Relaxed crystal structures

Y3CuC4 (Immm), relaxed in PBE:
{"group": "Immm", "cell": {"a": 3.571, "b": 4.814, "c": 13.336}, "sites": [["Y", "2a", 0, 0, 0], ["Y", "4j", 0.5, 0, 0.3186], ["Cu", "2c", 0.5, 0.5, 0], ["C", "8l", 0, 0.3559, 0.3654]]}

Sc3ZnC4 (Immm), relaxed in PBE:
{"group": "Immm", "cell": {"a": 3.399, "b": 4.525, "c": 12.256}, "sites": [["Sc", "2a", 0, 0, 0], ["Sc", "4j", 0.5, 0, 0.3129], ["Zn", "2c", 0.5, 0.5, 0], ["C", "8l", 0, 0.3434, 0.3687]]}

Sc3PdC4 (Immm), relaxed in r2SCAN:
{"group": "Immm", "cell": {"a": 3.43, "b": 4.506, "c": 12.178}, "sites": [["Sc", "2a", 0, 0, 0], ["Sc", "4j", 0.5, 0, 0.3107], ["Pd", "2c", 0.5, 0.5, 0], ["C", "8l", 0, 0.3397, 0.3707]]}

Y3NiC4 (Immm), relaxed in r2SCAN:
{"group": "Immm", "cell": {"a": 3.709, "b": 4.593, "c": 12.864}, "sites": [["Y", "2a", 0, 0, 0], ["Y", "4j", 0.5, 0, 0.3163], ["Ni", "2c", 0.5, 0.5, 0], ["C", "8l", 0, 0.3444, 0.3749]]}

CaSc2CuC4 (Immm), relaxed in PBE:
{"group": "Immm", "cell": {"a": 3.372, "b": 4.601, "c": 13.023}, "sites": [["Ca", "2a", 0, 0, 0], ["Sc", "4j", 0.5, 0, 0.315], ["Cu", "2c", 0.5, 0.5, 0], ["C", "8l", 0, 0.3518, 0.3571]]}

Lu3CuC4 (Immm), relaxed in r2SCAN:
{"group": "Immm", "cell": {"a": 3.472, "b": 4.651, "c": 12.77}, "sites": [["Lu", "2a", 0, 0, 0], ["Lu", "4j", 0.5, 0, 0.3168], ["Cu", "2c", 0.5, 0.5, 0], ["C", "8l", 0, 0.3485, 0.3672]]}

Sc3CuC4 (Immm), relaxed in PBE:
{"group": "Immm", "cell": {"a": 3.38, "b": 4.491, "c": 12.188}, "sites": [["Sc", "2a", 0, 0, 0], ["Sc", "4j", 0.5, 0, 0.3139], ["Cu", "2c", 0.5, 0.5, 0], ["C", "8l", 0, 0.3427, 0.3698]]}
